Relaxed structures: La2Co2SiGeP2

In La2Co2SiGeP2, the spins of the Co atoms were started parallel, alternating in sign from one plane of Co to the next, or absent. Indices refer to the conventional cell of the ordered crystal (P21/m). On the tetragonal axes of the simpler crystal in which Ge and Si aren't told apart, (010) is of the type {100}. The atoms, the lattice and the sizes of the moments relaxed in each state.

La2Co2SiGeP2 (P21/m), spins ferromagnetic, relaxed in PBEsol:
{"group": "P2_1/m", "cell": {"a": 8.078, "b": 4.037, "c": 9.105, "beta": 90.08}, "sites": [["Co", "2e", 0.1208, 0.25, 0.0025], ["Co", "2e", 0.3694, 0.75, 0.003], ["Ge", "2e", 0.3741, 0.25, 0.8774], ["La", "2e", 0.1251, 0.75, 0.6981], ["La", "2e", 0.3747, 0.25, 0.2987], ["P", "2e", 0.1245, 0.75, 0.3686], ["P", "2e", 0.375, 0.25, 0.6223], ["Si", "2e", 0.1233, 0.75, 0.1204]]}

La2Co2SiGeP2 (P21/m), spins ferromagnetic, relaxed in r2SCAN (doubtful):
{"group": "P2_1/m", "cell": {"a": 8.272, "b": 4.132, "c": 9.1, "beta": 90.16}, "sites": [["Co", "2e", 0.1197, 0.25, 0.0025], ["Co", "2e", 0.3667, 0.75, 0.0027], ["Ge", "2e", 0.3753, 0.25, 0.8872], ["La", "2e", 0.1259, 0.75, 0.6994], ["La", "2e", 0.3755, 0.25, 0.2998], ["P", "2e", 0.1238, 0.75, 0.3602], ["P", "2e", 0.3739, 0.25, 0.6302], ["Si", "2e", 0.123, 0.75, 0.1113]]}

La2Co2SiGeP2 (P21/m), spins alternating (010) planes, relaxed in PBEsol:
{"group": "P2_1/m", "cell": {"a": 8.079, "b": 4.038, "c": 9.104, "beta": 90.09}, "sites": [["Co", "2e", 0.1208, 0.25, 0.0025], ["Co", "2e", 0.3694, 0.75, 0.003], ["Ge", "2e", 0.3742, 0.25, 0.8774], ["La", "2e", 0.1251, 0.75, 0.6982], ["La", "2e", 0.3747, 0.25, 0.2987], ["P", "2e", 0.1245, 0.75, 0.3686], ["P", "2e", 0.3749, 0.25, 0.6224], ["Si", "2e", 0.1233, 0.75, 0.1204]]}

La2Co2SiGeP2 (P21/m), no spin, relaxed in PBEsol:
{"group": "P2_1/m", "cell": {"a": 8.078, "b": 4.037, "c": 9.105, "beta": 90.08}, "sites": [["Co", "2e", 0.1208, 0.25, 0.0025], ["Co", "2e", 0.3694, 0.75, 0.003], ["Ge", "2e", 0.3741, 0.25, 0.8774], ["La", "2e", 0.1251, 0.75, 0.6981], ["La", "2e", 0.3747, 0.25, 0.2987], ["P", "2e", 0.1245, 0.75, 0.3686], ["P", "2e", 0.375, 0.25, 0.6223], ["Si", "2e", 0.1233, 0.75, 0.1204]]}

La2Co2SiGeP2 (P21/m), no spin, relaxed in r2SCAN:
{"group": "P2_1/m", "cell": {"a": 8.155, "b": 4.076, "c": 9.267, "beta": 90.1}, "sites": [["Co", "2e", 0.1206, 0.25, 0.0022], ["Co", "2e", 0.3691, 0.75, 0.0026], ["Ge", "2e", 0.3745, 0.25, 0.8795], ["La", "2e", 0.1254, 0.75, 0.6977], ["La", "2e", 0.375, 0.25, 0.3], ["P", "2e", 0.1242, 0.75, 0.3633], ["P", "2e", 0.3746, 0.25, 0.6271], ["Si", "2e", 0.1236, 0.75, 0.1179]]}
